Relaxed surfaces of Sn4Li4NiO12 (I212121)

Miller indices refer to the conventional cell with roughly a = 6.1 Å, b = 18.1 Å, c = 8.6 Å. A slab's termination, or an adsorbate's site, needn't be the most stable one. Unless it was free, the lattice is the bulk crystal's, which may come from another functional.

A (001) slab (16 Li, 4 Ni, 48 O and 16 Sn atoms), relaxed in r2SCAN with the first 42 atoms held:
84
Lattice="6.1254 0 0 0 18.1146 0 0 0 21.8935" pbc="T T F"
Li 0 4.529 7.676
Li 0.085 10.404 7.719
Li 6.04 16.768 7.719
O 1.736 1.39 8.827
Sn 3.177 2.905 8.75
Sn 2.949 6.152 8.75
O 4.389 7.668 8.827
O 1.675 13.62 8.772
O 4.451 13.552 8.772
Ni 3.087 0 8.872
O 4.41 1.332 8.867
O 1.715 7.725 8.867
Ni 3.038 9.057 8.872
O 1.715 10.39 8.877
O 4.389 10.447 8.917
O 1.736 16.725 8.917
O 4.41 16.782 8.877
O 1.675 4.494 8.972
O 4.451 4.563 8.972
Sn 2.949 11.962 8.994
Sn 3.177 15.209 8.994
Li 6.04 1.347 10.026
Li 0.085 7.711 10.026
Li 0 13.586 10.068
O 3.098 9.093 10.749
O 3.028 18.079 10.749
O 3.097 3.141 10.93
O 3.028 5.917 10.93
Sn 1.531 4.47 11.033
Sn 4.594 4.587 11.033
Li 1.531 10.232 11.033
Sn 4.594 10.431 11.033
O 3.147 11.937 10.976
O 2.978 15.234 10.976
Sn 1.531 16.741 11.033
Li 4.594 16.94 11.033
O 6.091 3.141 11.137
O 0.035 5.917 11.137
O 6.041 11.937 11.091
O 0.085 15.234 11.091
O 6.09 9.093 11.318
O 0.035 18.079 11.318
Li 3.059 4.528 6.038
Li 1.803 9.884 6.231
Li 4.322 17.278 6.226
O 5.98 0.013 6.435
O 0.146 9.042 6.44
O 0.074 12.242 6.499
O 6.048 14.931 6.498
O 3.001 12.252 6.702
Sn 4.645 13.49 6.748
Sn 1.477 13.683 6.748
O 3.123 14.92 6.701
Sn 1.276 1.36 6.802
Li 4.65 1.549 6.798
O 2.924 2.843 6.763
O 6.107 2.812 6.816
O 0.014 6.241 6.811
O 3.199 6.214 6.764
Li 1.47 7.496 6.808
Sn 4.848 7.697 6.802
O 2.93 0.096 6.967
O 3.198 8.961 6.968
Li 3.079 1.216 12.304
Li 3.045 7.846 12.305
Li 3.063 13.587 12.263
O 1.307 4.512 13.143
O 4.818 4.545 13.142
Ni 0.007 9.068 13.111
O 4.855 10.399 13.122
Sn 0.09 12.087 13.075
Sn 6.035 15.085 13.075
O 1.27 16.773 13.122
Ni 6.118 18.104 13.112
Sn 6.097 2.841 13.201
Sn 0.028 6.216 13.201
O 4.819 1.334 13.312
O 1.282 1.365 13.297
O 1.306 7.723 13.312
O 4.844 7.693 13.297
O 1.21 10.397 13.297
O 4.916 16.774 13.298
O 4.788 13.527 13.354
O 1.337 13.646 13.353

A (001) slab (16 Li, 4 Ni, 48 O and 16 Sn atoms), relaxed in r2SCAN with the first 24 atoms held:
84
Lattice="6.1254 0 0 0 18.1146 0 0 0 21.8935" pbc="T T F"
Li 3.059 4.528 6.038
Li 1.803 9.884 6.232
Li 4.322 17.278 6.226
O 5.98 0.013 6.436
O 0.146 9.042 6.441
O 0.074 12.242 6.499
O 6.048 14.931 6.499
O 3.001 12.252 6.702
Sn 4.645 13.49 6.748
Sn 1.477 13.683 6.749
O 3.123 14.92 6.702
Sn 1.276 1.36 6.803
Li 4.65 1.549 6.799
O 2.924 2.843 6.764
O 6.107 2.812 6.816
O 0.014 6.241 6.812
O 3.199 6.214 6.765
Li 1.47 7.496 6.809
Sn 4.848 7.697 6.803
O 2.93 0.096 6.968
O 3.198 8.961 6.969
Li 0 4.529 7.677
Li 0.085 10.404 7.719
Li 6.04 16.768 7.719
O 1.746 10.397 8.708
O 4.379 16.772 8.707
Ni 3.051 0.004 8.849
Sn 3.105 2.894 8.751
Sn 3.023 6.161 8.753
Ni 3.076 9.052 8.85
O 4.441 13.535 8.769
O 1.683 13.637 8.769
O 4.355 1.338 8.869
O 1.701 1.354 8.888
O 1.772 7.716 8.871
O 4.426 7.702 8.889
O 4.401 10.474 8.905
O 1.724 16.696 8.904
O 1.699 4.521 8.981
O 4.428 4.535 8.982
Sn 2.943 11.964 8.985
Sn 3.182 15.207 8.986
Li 6.024 1.373 9.933
Li 0.102 7.683 9.934
Li 6.124 13.586 10.059
O 3.079 9.134 10.746
O 3.047 18.036 10.745
O 3.068 3.132 10.962
Sn 1.555 4.515 11.027
Sn 4.572 4.539 11.028
O 3.059 5.923 10.962
Li 1.529 10.319 11.048
Sn 4.558 10.483 11.038
O 6.073 11.885 10.99
O 3.095 11.951 10.961
O 3.03 15.22 10.962
O 0.052 15.287 10.991
Sn 1.567 16.689 11.037
O 6.116 3.138 11.056
O 0.011 5.917 11.056
Li 4.595 16.85 11.052
O 6.089 9.077 11.271
O 0.036 18.094 11.271
Li 3.062 13.587 12.222
Li 3.078 1.207 12.254
Li 3.049 7.849 12.255
Sn 0.132 12.085 12.994
Sn 5.995 15.086 12.996
Sn 6.121 2.827 13.132
O 1.3 4.528 13.109
O 4.827 4.528 13.109
Sn 0.006 6.229 13.131
Ni 0.026 9.073 13.059
O 4.888 10.429 13.098
O 1.238 16.742 13.098
Ni 6.1 18.098 13.059
O 1.252 10.4 13.203
O 4.874 16.771 13.204
O 1.282 1.336 13.269
O 4.823 1.334 13.252
O 1.304 7.722 13.251
O 4.845 7.72 13.269
O 4.795 13.5 13.255
O 1.333 13.671 13.253

A (001) slab (16 Li, 4 Ni, 48 O and 16 Sn atoms), relaxed in r2SCAN with the first 37 atoms held:
84
Lattice="6.1254 0 0 0 18.1146 0 0 0 21.8935" pbc="T T F"
O 4.788 13.527 6.038
O 1.337 13.646 6.04
O 4.819 1.334 6.081
O 1.282 1.365 6.096
O 1.306 7.723 6.081
O 4.844 7.693 6.096
O 1.21 10.397 6.096
O 4.916 16.774 6.095
Sn 6.097 2.841 6.192
Sn 0.028 6.216 6.192
O 1.307 4.512 6.25
O 4.818 4.545 6.25
Ni 0.007 9.068 6.281
O 4.855 10.399 6.271
Sn 0.09 12.087 6.317
Sn 6.035 15.085 6.318
O 1.27 16.773 6.271
Ni 6.118 18.104 6.281
Li 3.079 1.216 7.089
Li 3.045 7.846 7.088
Li 3.063 13.587 7.13
O 6.09 9.093 8.075
O 0.035 18.079 8.075
O 6.091 3.141 8.256
O 0.035 5.917 8.256
O 6.041 11.937 8.302
O 0.085 15.234 8.302
Sn 1.531 4.47 8.359
Sn 4.594 4.587 8.359
Li 1.531 10.232 8.359
Sn 4.594 10.431 8.359
O 3.147 11.937 8.417
O 2.978 15.234 8.417
Sn 1.531 16.741 8.359
Li 4.594 16.94 8.359
O 3.097 3.141 8.463
O 3.028 5.917 8.463
O 3.085 9.113 8.633
O 3.04 18.059 8.634
Li 6.125 13.586 9.27
Li 5.988 1.389 9.422
Li 0.135 7.669 9.421
O 1.68 4.515 10.408
O 4.445 4.542 10.408
Sn 2.947 11.968 10.375
Sn 3.177 15.203 10.375
Ni 3.019 0.029 10.534
O 4.332 1.343 10.535
O 1.672 1.382 10.465
O 1.793 7.714 10.534
O 4.453 7.675 10.465
Ni 3.106 9.028 10.533
O 4.41 10.47 10.471
O 1.714 16.701 10.472
Sn 3.102 2.913 10.645
Sn 3.022 6.144 10.643
O 4.439 13.542 10.621
O 1.686 13.631 10.621
O 1.767 10.393 10.725
O 4.356 16.777 10.728
Li 5.896 10.456 11.721
Li 0.225 16.716 11.72
Li 6.115 4.527 11.883
O 2.843 0.144 12.405
O 3.28 8.913 12.403
Sn 1.188 1.387 12.548
Sn 4.935 7.668 12.549
Li 4.563 1.517 12.623
O 5.993 2.81 12.598
O 2.805 2.866 12.62
O 0.131 6.246 12.597
O 3.316 6.191 12.619
Li 1.558 7.543 12.614
Sn 4.641 13.521 12.649
Sn 1.484 13.649 12.649
O 3.013 12.252 12.698
O 3.111 14.916 12.704
Li 1.824 9.998 12.764
Li 4.298 17.173 12.77
O 5.954 -0.001 12.882
O 0.169 9.057 12.881
O 0.042 12.24 12.872
O 6.083 14.928 12.876
Li 3.027 4.534 13.373

A (001) slab with H added as an adsorbate (1 H, 16 Li, 4 Ni, 48 O and 16 Sn atoms, net moment 1 μB), relaxed in r2SCAN with the first 24 atoms held:
85
Lattice="6.1254 0 0 0 18.1146 0 0 0 21.8935" pbc="T T F"
Li 3.059 4.528 6.038
Li 1.803 9.884 6.232
Li 4.322 17.278 6.226
O 5.98 0.013 6.436
O 0.146 9.042 6.441
O 0.074 12.242 6.499
O 6.048 14.931 6.499
O 3.001 12.252 6.702
Sn 4.645 13.49 6.748
Sn 1.477 13.683 6.749
O 3.123 14.92 6.702
Sn 1.276 1.36 6.803
Li 4.65 1.549 6.799
O 2.924 2.843 6.764
O 6.107 2.812 6.816
O 0.014 6.241 6.812
O 3.199 6.214 6.765
Li 1.47 7.496 6.809
Sn 4.848 7.697 6.803
O 2.93 0.096 6.968
O 3.198 8.961 6.969
Li 0 4.529 7.677
Li 0.085 10.404 7.719
Li 6.04 16.768 7.719
O 1.741 10.406 8.72
O 4.385 16.777 8.704
Ni 3.057 0.009 8.849
Sn 3.109 2.901 8.752
Sn 3.019 6.164 8.752
Ni 3.069 9.053 8.843
O 4.445 13.539 8.771
O 1.684 13.64 8.775
O 4.359 1.343 8.865
O 1.706 1.357 8.89
O 1.768 7.719 8.866
O 4.417 7.705 8.885
O 4.4 10.489 8.867
O 1.728 16.7 8.907
O 1.7 4.524 8.986
O 4.427 4.545 8.991
Sn 2.941 11.968 9.008
Sn 3.186 15.211 8.977
Li 6.023 1.385 9.935
Li 0.09 7.75 9.954
Li 6.121 13.594 10.084
O 3.077 9.13 10.743
O 3.063 18.042 10.746
O 3.074 3.139 10.962
Sn 1.553 4.517 11.032
Sn 4.576 4.552 11.04
O 3.056 5.932 10.977
Li 1.499 10.206 11.036
Sn 4.624 10.435 10.969
O 3.164 11.937 10.977
O 3.05 15.227 10.955
O 0.068 15.291 11.012
Sn 1.582 16.698 11.037
O 6.115 3.138 11.053
O 0.016 5.921 11.086
O 6.086 11.898 11.053
Li 4.602 16.84 11.065
O 6.062 9.096 11.241
O 0.044 18.095 11.279
Li 3.09 1.219 12.247
Li 3.035 7.747 12.196
Li 3.138 13.605 12.204
Sn 0.236 12.133 13.021
Sn 6.05 15.11 13.022
Sn 0 2.825 13.128
O 1.314 4.504 13.115
O 4.832 4.511 13.121
O 1.276 16.764 13.103
Ni 6.122 18.105 13.068
Sn 0.024 6.213 13.174
Ni 6.115 9.021 13.207
O 4.751 10.455 13.163
O 4.905 16.769 13.233
O 1.294 1.341 13.268
O 4.835 1.327 13.261
O 4.874 13.5 13.32
O 1.421 13.724 13.256
O 1.312 7.703 13.364
O 4.83 7.667 13.356
O 1.193 10.439 13.378
H 3.929 10.399 13.678

A (001) slab with H added as an adsorbate (1 H, 16 Li, 4 Ni, 48 O and 16 Sn atoms), relaxed in r2SCAN with the first 24 atoms held:
85
Lattice="6.1254 0 0 0 18.1146 0 0 0 21.8935" pbc="T T F"
Li 3.059 4.528 6.038
Li 1.803 9.884 6.232
Li 4.322 17.278 6.226
O 5.98 0.013 6.436
O 0.146 9.042 6.441
O 0.074 12.242 6.499
O 6.048 14.931 6.499
O 3.001 12.252 6.702
Sn 4.645 13.49 6.748
Sn 1.477 13.683 6.749
O 3.123 14.92 6.702
Sn 1.276 1.36 6.803
Li 4.65 1.549 6.799
O 2.924 2.843 6.764
O 6.107 2.812 6.816
O 0.014 6.241 6.812
O 3.199 6.214 6.765
Li 1.47 7.496 6.809
Sn 4.848 7.697 6.803
O 2.93 0.096 6.968
O 3.198 8.961 6.969
Li 0 4.529 7.677
Li 0.085 10.404 7.719
Li 6.04 16.768 7.719
O 1.747 10.397 8.732
O 4.385 16.769 8.709
Ni 3.059 0.011 8.845
Sn 3.107 2.898 8.751
Sn 3.023 6.153 8.754
O 4.438 13.542 8.771
O 1.684 13.633 8.77
O 4.359 1.34 8.856
O 1.709 1.354 8.885
O 1.778 7.716 8.867
O 4.424 7.698 8.883
Ni 3.084 9.046 8.851
O 4.406 10.486 8.919
O 1.716 16.697 8.897
O 1.7 4.518 8.985
O 4.432 4.534 8.978
Sn 2.953 11.959 8.987
Sn 3.169 15.219 8.97
Li 6.023 1.344 9.946
Li 0.087 7.695 9.933
Li 6.112 13.606 10.04
O 3.065 18.051 10.743
O 3.088 9.11 10.751
O 3.012 15.234 10.947
O 3.075 3.127 10.958
Sn 1.558 4.507 11.036
Sn 4.581 4.531 11.028
O 3.065 5.916 10.963
Li 1.527 10.179 10.958
O 3.092 11.954 10.973
O 6.031 11.96 11.011
Sn 1.553 16.741 11.022
Li 4.598 16.88 11.041
O 6.12 3.126 11.058
O 0.014 5.909 11.059
Sn 4.561 10.459 11.068
O 0.076 15.237 11.053
O 6.073 9.099 11.202
O 0.02 18.062 11.244
Li 3.021 13.619 12.007
Li 3.104 1.212 12.289
Li 3.06 7.803 12.258
Sn 0.287 11.963 12.957
Sn 6.104 15.15 13.042
Sn 0.003 2.81 13.138
O 1.302 4.511 13.113
O 4.825 4.515 13.108
Sn 0 6.209 13.142
Ni 0.079 9.035 13.081
O 4.964 10.483 13.144
O 1.339 16.736 13.104
Ni 0.023 18.094 13.134
O 1.393 10.328 13.163
O 1.315 1.346 13.284
O 4.847 1.319 13.326
O 1.328 7.668 13.268
O 4.864 7.717 13.296
O 4.737 13.521 13.305
O 1.301 13.63 13.355
O 4.935 16.717 13.385
H 4.248 13.495 14.139

A (001) slab with H added as an adsorbate (1 H, 16 Li, 4 Ni, 48 O and 16 Sn atoms, net moment 1 μB), relaxed in r2SCAN with the first 37 atoms held:
85
Lattice="6.1254 0 0 0 18.1146 0 0 0 21.8935" pbc="T T F"
O 4.788 13.527 6.038
O 1.337 13.646 6.04
O 4.819 1.334 6.081
O 1.282 1.365 6.096
O 1.306 7.723 6.081
O 4.844 7.693 6.096
O 1.21 10.397 6.096
O 4.916 16.774 6.095
Sn 6.097 2.841 6.192
Sn 0.028 6.216 6.192
O 1.307 4.512 6.25
O 4.818 4.545 6.25
Ni 0.007 9.068 6.281
O 4.855 10.399 6.271
Sn 0.09 12.087 6.317
Sn 6.035 15.085 6.318
O 1.27 16.773 6.271
Ni 6.118 18.104 6.281
Li 3.079 1.216 7.089
Li 3.045 7.846 7.088
Li 3.063 13.587 7.13
O 6.09 9.093 8.075
O 0.035 18.079 8.075
O 6.091 3.141 8.256
O 0.035 5.917 8.256
O 6.041 11.937 8.302
O 0.085 15.234 8.302
Sn 1.531 4.47 8.359
Sn 4.594 4.587 8.359
Li 1.531 10.232 8.359
Sn 4.594 10.431 8.359
O 3.147 11.937 8.417
O 2.978 15.234 8.417
Sn 1.531 16.741 8.359
Li 4.594 16.94 8.359
O 3.097 3.141 8.463
O 3.028 5.917 8.463
O 3.083 9.109 8.647
O 3.009 18.09 8.638
Li 6.12 13.582 9.292
Li 5.978 1.343 9.431
Li 0.197 7.636 9.409
O 1.727 4.512 10.415
O 4.495 4.482 10.41
Sn 2.93 11.972 10.369
Sn 3.15 15.196 10.383
Ni 2.977 0.026 10.534
O 1.623 1.446 10.5
O 4.687 7.475 10.498
Ni 3.09 9.032 10.533
O 4.399 10.494 10.476
O 1.7 16.728 10.487
O 4.334 1.324 10.565
Sn 3.119 2.889 10.596
O 1.813 7.607 10.561
O 1.674 13.651 10.645
O 4.293 16.825 10.64
Sn 3.129 6.14 10.662
O 4.416 13.555 10.671
O 1.652 10.564 10.836
Li 0.22 4.528 11.68
Li 5.962 10.507 11.656
O 2.785 0.098 12.416
O 3.253 8.866 12.425
Li 1.149 16.904 12.438
Li 1.626 7.726 12.523
Sn 4.932 7.703 12.513
Li 4.554 17.202 12.528
Li 4.549 1.493 12.629
Sn 1.192 1.584 12.568
O 2.85 2.886 12.603
O 3.619 6.071 12.642
O 5.907 2.988 12.682
Sn 1.459 13.63 12.675
Sn 4.615 13.584 12.707
O 3.059 14.981 12.666
O 0.308 6.192 12.769
Li 1.91 10.129 12.755
O 0.202 9.005 12.857
O 3.009 12.316 12.872
O 6.113 12.265 12.903
O 6.058 0.143 12.985
O 6.103 14.952 13.004
Li 4.216 4.177 13.086
H 0.423 5.873 13.67

A (001) slab (16 Li, 4 Ni, 48 O and 16 Sn atoms), relaxed in r2SCAN with the first 37 atoms held:
84
Lattice="6.1254 0 0 0 18.1146 0 0 0 21.8935" pbc="T T F"
O 4.788 13.527 6.038
O 1.337 13.646 6.04
O 4.819 1.334 6.081
O 1.282 1.365 6.096
O 1.306 7.723 6.081
O 4.844 7.693 6.096
O 1.21 10.397 6.096
O 4.916 16.774 6.095
Sn 6.097 2.841 6.192
Sn 0.028 6.216 6.192
O 1.307 4.512 6.25
O 4.818 4.545 6.25
Ni 0.007 9.068 6.281
O 4.855 10.399 6.271
Sn 0.09 12.087 6.317
Sn 6.035 15.085 6.318
O 1.27 16.773 6.271
Ni 6.118 18.104 6.281
Li 3.079 1.216 7.089
Li 3.045 7.846 7.088
Li 3.063 13.587 7.13
O 6.09 9.093 8.075
O 0.035 18.079 8.075
O 6.091 3.141 8.256
O 0.035 5.917 8.256
O 6.041 11.937 8.302
O 0.085 15.234 8.302
Sn 1.531 4.47 8.359
Sn 4.594 4.587 8.359
Li 1.531 10.232 8.359
Sn 4.594 10.431 8.359
O 3.147 11.937 8.417
O 2.978 15.234 8.417
Sn 1.531 16.741 8.359
Li 4.594 16.94 8.359
O 3.097 3.141 8.463
O 3.028 5.917 8.463
O 3.109 9.091 8.639
O 3.016 18.082 8.638
Li 0 13.586 9.283
Li 5.973 1.361 9.445
Li 0.152 7.697 9.445
O 1.697 4.524 10.406
O 4.428 4.534 10.406
Sn 2.979 11.972 10.376
Sn 3.146 15.201 10.378
Ni 2.974 0.027 10.535
O 1.629 1.419 10.483
O 4.497 7.64 10.484
Ni 3.151 9.032 10.536
O 4.431 10.462 10.486
O 1.694 16.711 10.486
O 4.32 1.337 10.589
Sn 3.1 2.909 10.608
Sn 3.026 6.149 10.608
O 1.806 7.721 10.59
O 1.679 13.591 10.641
O 4.445 13.579 10.641
O 1.833 10.359 10.659
O 4.293 16.815 10.655
O 2.766 0.076 12.412
O 3.362 8.983 12.413
Li 5.059 10.324 12.432
Li 1.069 16.848 12.432
Li 1.609 9.847 12.509
Li 4.518 17.326 12.506
Sn 1.207 1.523 12.565
O 2.776 2.929 12.59
Li 1.175 4.468 12.627
Li 4.945 4.589 12.635
O 3.35 6.131 12.59
Sn 4.919 7.535 12.565
O 6.032 2.99 12.746
O 0.093 6.067 12.748
O 3.07 12.252 12.712
Sn 1.479 13.554 12.673
Sn 4.645 13.619 12.673
O 3.054 14.925 12.7
Li 4.574 1.678 12.754
Li 1.552 7.378 12.756
O 6.042 0.123 12.999
O 0.086 8.934 12.999
O 6.082 12.243 12.959
O 0.042 14.929 12.96
